Crystal record: K2PbSnO4 (P-6m2)

K2PbSnO4 was derived from Na2PbSnO4 (P-6m2; itself a randomly generated crystal) by replacing Na by K.

How was it computed?
The geometry is from r2SCAN (VASP, 520 eV cutoff) under symmetry constraints. Single-point runs followed with LDA (GPAW). Values from PBEsol (VASP) follow a separate relaxation.

Computing times, on virtual CPUs of a shared Intel Xeon server
Method | k-points | One run
r2SCAN (VASP) | 6×6×2 | not given
PBEsol (VASP) | 6×6×2 | not given
LDA (GPAW) | 6×6×2 | 2.7 min on 2 CPUs
One run is the wall time to compute the 8-atom cell from scratch, at fixed geometry with those k-points, plus any analysis of its bands, orbitals and charges, which differs between methods.

A machine-learned potential finds that this structure, once disturbed, distorts and gains at least 249 meV per atom. Spin-orbit coupling is left out of the properties listed below, though the crystal holds Pb.

Where are the atoms?
The crystal is hexagonal (P-6m2). Its primitive cell in JSON:
{"lattice_angstrom": [[4.049, 0.0, 0.0], [-2.0245, 3.5065, 0.0], [0.0, 0.0, 11.2554]], "species": ["O", "O", "O", "O", "K", "K", "Sn", "Pb"], "fractional": [[0.3333, 0.6667, 0.0], [0.0, 0.0, 0.1713], [0.3333, 0.6667, 0.5], [0.0, 0.0, 0.8287], [0.3333, 0.6667, 0.2397], [0.3333, 0.6667, 0.7603], [0.0, 0.0, 0.0], [0.0, 0.0, 0.5]]}

What does the calculation predict?
Band gap (eV): r2SCAN gives 1.34, PBEsol gives 1.06, LDA gives 0.96
Formation energy (eV/atom): r2SCAN gives −1.307, PBEsol gives −1.230
Volume per atom (Å³): r2SCAN gives 19.98, PBEsol gives 19.87
Harmonic-mean electron mass (m_e): r2SCAN gives 0.653, PBEsol gives 0.625

In r2SCAN the gap is indirect; the valence edge is mainly O p; the conduction edge is mainly O p and Pb p. The machine-learned potential MACE-MPA-0 has no result, as it relaxes the crystal to another structure.